Relaxed structures: Fm-3m NaF(100) on Fd-3m Ge(100)

8 cells of NaF(100) on 5 of Ge(100), with [010] along [01-3]; the film is strained by −1.6% and −1.6% in the plane and +0.8% along its normal. The learned potential PET-MAD placed the film on the substrate, for up to three pairs of terminations. DFT then relaxed up to 6 Å on each side of the interface, with the rest of the substrate held and the rest of the film rigid, and the same atoms of each slab alone.

The interface (64 F, 80 Ge, 10 H and 64 Na atoms), relaxed in r2SCAN+rVV10:
218
Lattice="4.0008 8.0016 0 -8.0016 4.0008 0 0 0 56" pbc="T T F"
H -2.807 2.016 7.506
H -1.188 2.007 7.511
H -6.807 6.016 7.506
H -5.189 6.008 7.511
H -2.807 6.016 7.506
H -1.188 6.008 7.511
H 1.194 6.016 7.506
H 2.812 6.008 7.511
H -2.807 10.017 7.506
H -1.188 10.009 7.511
Ge -3.996 2.009 8.451
Ge 0.005 2.009 8.451
Ge -3.996 6.01 8.451
Ge 0.005 6.01 8.451
Ge -3.996 10.011 8.451
Ge 0.003 0.008 9.828
Ge -3.997 4.009 9.828
Ge 0.003 4.009 9.828
Ge -3.997 8.01 9.828
Ge 0.003 8.01 9.828
Ge -5.998 4.005 11.237
Ge -1.997 4.005 11.237
Ge 2.004 4.005 11.237
Ge -1.997 8.006 11.237
Ge 2.004 8.006 11.237
Ge -1.999 2.005 12.658
Ge -6 6.005 12.658
Ge -1.999 6.005 12.658
Ge 2.001 6.005 12.658
Ge -2 10.006 12.658
Ge -4.001 2 14.075
Ge 0 2 14.075
Ge -4.001 6.001 14.075
Ge 0 6.001 14.075
Ge -4.001 10.002 14.075
Ge 0 0 15.489
Ge -4.001 4.001 15.489
Ge 0 4.001 15.489
Ge -4.001 8.002 15.489
Ge 0 8.002 15.489
Ge -6.001 4.001 16.904
Ge -2 4.001 16.904
Ge 2 4.001 16.904
Ge -2 8.002 16.904
Ge 2 8.002 16.904
Ge -2 2 18.318
Ge -6.001 6.001 18.318
Ge -2 6.001 18.318
Ge 2 6.001 18.318
Ge -2 10.002 18.318
Ge -4.001 2 19.733
Ge 0 2 19.733
Ge -4.001 6.001 19.733
Ge 0 6.001 19.733
Ge -4.001 10.002 19.733
Ge 0 0 21.147
Ge -4.001 4.001 21.147
Ge 0 4.001 21.147
Ge -4.001 8.002 21.147
Ge 0 8.002 21.147
Ge -6.001 4.001 22.562
Ge -2 4.001 22.562
Ge 2 4.001 22.562
Ge -2 8.002 22.562
Ge 2 8.002 22.562
Ge -2 2 23.976
Ge -6.001 6.001 23.976
Ge -2 6.001 23.976
Ge 2 6.001 23.976
Ge -2 10.002 23.976
Ge -0.001 1.917 25.374
Ge -4.012 2.088 25.371
Ge -4.004 6.023 25.438
Ge 0.013 6.029 25.381
Ge -4.001 9.91 25.383
Ge 0.053 3.962 26.702
Ge 0.053 8.101 26.747
Ge -4.012 11.88 26.772
Ge -4.002 4.039 26.895
Ge -4.021 7.979 26.934
Ge -1.91 3.87 28.21
Ge 2.018 8.024 28.196
Ge -6.087 3.906 28.311
Ge 1.912 4.047 28.327
Ge -1.959 8.127 28.304
Ge -0.949 5.996 28.968
Ge -6.984 5.95 29.422
Ge -1.002 10.047 29.534
Ge 1.414 6.083 29.647
Ge -1.563 1.944 29.723
F -6.49 5.718 31.352
Na -4.514 4.552 32.23
Na -3.631 11.515 32.217
Na -5.544 7.664 32.282
F -1.612 10.608 32.334
F -3.602 6.558 32.408
Na -2.557 8.54 32.427
Na 0.485 9.553 32.396
Na -0.648 2.597 32.496
Na -1.547 5.565 32.468
F -0.575 7.572 32.529
F -4.526 9.565 32.512
F -2.587 3.606 32.559
F 0.433 4.501 32.567
Na 1.427 6.562 32.563
F 2.501 8.549 32.621
F -4.624 4.581 34.679
Na -3.576 6.555 34.706
F -5.588 7.522 34.703
Na -1.571 10.556 34.683
F -3.543 11.592 34.727
F -0.548 2.544 34.782
Na -2.594 3.568 34.777
Na 0.426 4.557 34.8
F -1.577 5.562 34.79
F 1.43 6.547 34.83
Na -0.571 7.564 34.785
Na 2.429 8.549 34.818
F -2.573 8.556 34.756
Na -4.562 9.562 34.756
F 0.427 9.564 34.769
Na -6.578 5.559 34.889
F -1.576 10.556 37.039
Na -0.586 2.553 37.09
F -2.581 3.552 37.073
Na -4.575 4.546 37.054
F 0.427 4.541 37.086
F -6.577 5.552 37.102
Na -1.578 5.555 37.071
F -3.585 6.546 37.052
Na 1.424 6.548 37.093
Na -5.569 7.556 37.063
F -0.575 7.551 37.087
Na -2.573 8.549 37.053
F 2.431 8.551 37.092
F -4.574 9.548 37.067
Na 0.419 9.551 37.065
Na -3.572 11.54 37.065
F -0.578 2.542 39.377
Na -2.578 3.542 39.377
F -4.579 4.542 39.377
Na 0.423 4.542 39.377
Na -6.579 5.542 39.377
F -1.578 5.542 39.377
Na -3.578 6.543 39.377
F 1.423 6.543 39.377
F -5.579 7.543 39.377
Na -0.578 7.543 39.377
F -2.578 8.543 39.377
Na 2.423 8.543 39.377
Na -4.579 9.543 39.377
F 0.422 9.543 39.377
Na -1.578 10.543 39.377
F -3.578 11.544 39.377
Na -0.578 2.542 41.667
F -2.578 3.542 41.667
Na -4.579 4.542 41.667
F 0.423 4.542 41.667
F -6.579 5.542 41.667
Na -1.578 5.542 41.667
F -3.578 6.543 41.667
Na 1.423 6.543 41.667
Na -5.579 7.543 41.667
F -0.578 7.543 41.667
Na -2.578 8.543 41.667
F 2.423 8.543 41.667
F -4.579 9.543 41.667
Na 0.422 9.543 41.667
F -1.578 10.543 41.667
Na -3.578 11.544 41.667
F -0.578 2.542 43.958
Na -2.578 3.542 43.958
F -4.579 4.542 43.958
Na 0.423 4.542 43.958
Na -6.579 5.542 43.958
F -1.578 5.542 43.958
Na -3.578 6.543 43.958
F 1.423 6.543 43.958
F -5.579 7.543 43.958
Na -0.578 7.543 43.958
F -2.578 8.543 43.958
Na 2.423 8.543 43.958
Na -4.579 9.543 43.958
F 0.422 9.543 43.958
Na -1.578 10.543 43.958
F -3.578 11.544 43.958
Na -0.572 2.545 46.265
F -2.571 3.546 46.258
Na -4.572 4.546 46.265
F 0.43 4.547 46.258
F -6.572 5.547 46.258
Na -1.572 5.546 46.265
F -3.571 6.547 46.258
Na 1.429 6.546 46.265
Na -5.573 7.546 46.265
F -0.57 7.547 46.258
Na -2.572 8.546 46.265
F 2.43 8.547 46.258
F -4.571 9.548 46.258
Na 0.429 9.547 46.265
F -1.571 10.548 46.258
Na -3.572 11.547 46.265
Na -2.577 3.54 48.55
Na 0.424 4.541 48.55
Na -6.578 5.541 48.55
Na -3.577 6.541 48.55
Na -0.577 7.541 48.55
Na 2.424 8.541 48.55
Na -4.577 9.542 48.55
Na -1.577 10.542 48.55
F -0.576 2.541 48.589
F -4.577 4.542 48.589
F -1.576 5.542 48.589
F 1.425 6.542 48.589
F -5.577 7.543 48.589
F -2.576 8.543 48.589
F 0.424 9.543 48.589
F -3.576 11.543 48.589

The strained slab of Fm-3m NaF(100) alone (64 F and 64 Na atoms), relaxed in r2SCAN+rVV10:
128
Lattice="4.0008 8.0016 0 -8.0016 4.0008 0 0 0 30.24" pbc="T T F"
Na -0.593 2.452 7.082
F -2.593 3.453 7.064
Na -4.593 4.453 7.08
F 0.407 4.453 7.064
F -6.594 5.453 7.063
Na -1.593 5.453 7.079
F -3.593 6.453 7.062
Na 1.407 6.453 7.084
Na -5.594 7.453 7.078
F -0.593 7.454 7.064
Na -2.593 8.454 7.081
F 2.408 8.453 7.064
F -4.594 9.454 7.064
Na 0.407 9.454 7.078
F -1.593 10.454 7.063
Na -3.593 11.454 7.078
F -0.593 2.453 9.378
Na -2.594 3.453 9.373
F -4.594 4.454 9.377
Na 0.407 4.453 9.374
Na -6.595 5.453 9.374
F -1.594 5.454 9.377
Na -3.595 6.453 9.372
F 1.407 6.454 9.378
F -5.595 7.454 9.376
Na -0.594 7.454 9.373
F -2.594 8.454 9.377
Na 2.407 8.454 9.373
Na -4.595 9.454 9.373
F 0.407 9.454 9.376
Na -1.594 10.454 9.372
F -3.594 11.455 9.377
Na -0.594 2.453 11.681
F -2.594 3.454 11.679
Na -4.595 4.454 11.68
F 0.406 4.454 11.68
F -6.595 5.454 11.68
Na -1.594 5.454 11.68
F -3.594 6.454 11.679
Na 1.407 6.454 11.682
Na -5.595 7.454 11.679
F -0.594 7.455 11.68
Na -2.595 8.454 11.68
F 2.407 8.455 11.68
F -4.595 9.455 11.68
Na 0.406 9.455 11.679
F -1.594 10.455 11.679
Na -3.595 11.455 11.678
F -0.594 2.454 13.982
Na -2.595 3.454 13.982
F -4.595 4.454 13.982
Na 0.406 4.454 13.982
Na -6.595 5.455 13.982
F -1.594 5.455 13.982
Na -3.595 6.455 13.982
F 1.406 6.455 13.982
F -5.595 7.455 13.982
Na -0.594 7.455 13.982
F -2.595 8.455 13.982
Na 2.407 8.455 13.982
Na -4.595 9.455 13.982
F 0.406 9.455 13.982
Na -1.594 10.456 13.982
F -3.595 11.456 13.982
Na -0.594 2.454 16.273
F -2.595 3.454 16.273
Na -4.595 4.454 16.273
F 0.406 4.454 16.273
F -6.595 5.455 16.273
Na -1.594 5.455 16.273
F -3.595 6.455 16.273
Na 1.406 6.455 16.273
Na -5.595 7.455 16.273
F -0.594 7.455 16.273
Na -2.595 8.455 16.273
F 2.407 8.455 16.273
F -4.595 9.455 16.273
Na 0.406 9.455 16.273
F -1.594 10.456 16.273
Na -3.595 11.456 16.273
F -0.594 2.454 18.564
Na -2.595 3.454 18.564
F -4.595 4.454 18.564
Na 0.406 4.454 18.564
Na -6.595 5.455 18.564
F -1.594 5.455 18.564
Na -3.595 6.455 18.564
F 1.406 6.455 18.564
F -5.595 7.455 18.564
Na -0.594 7.455 18.564
F -2.595 8.455 18.564
Na 2.407 8.455 18.564
Na -4.595 9.455 18.564
F 0.406 9.455 18.564
Na -1.594 10.456 18.564
F -3.595 11.456 18.564
Na -0.588 2.458 20.87
F -2.587 3.459 20.863
Na -4.589 4.458 20.87
F 0.413 4.459 20.863
F -6.588 5.459 20.863
Na -1.588 5.458 20.87
F -3.587 6.459 20.863
Na 1.412 6.458 20.87
Na -5.589 7.458 20.87
F -0.587 7.459 20.863
Na -2.588 8.459 20.87
F 2.414 8.46 20.863
F -4.588 9.46 20.863
Na 0.412 9.459 20.87
F -1.587 10.46 20.863
Na -3.589 11.459 20.87
F -0.592 2.454 23.195
Na -2.593 3.453 23.155
F -4.593 4.454 23.195
Na 0.407 4.453 23.155
Na -6.594 5.453 23.155
F -1.592 5.454 23.195
Na -3.594 6.453 23.155
F 1.408 6.454 23.195
F -5.593 7.455 23.195
Na -0.593 7.453 23.155
F -2.593 8.455 23.195
Na 2.408 8.454 23.155
Na -4.594 9.454 23.155
F 0.408 9.455 23.195
Na -1.593 10.454 23.155
F -3.593 11.456 23.195
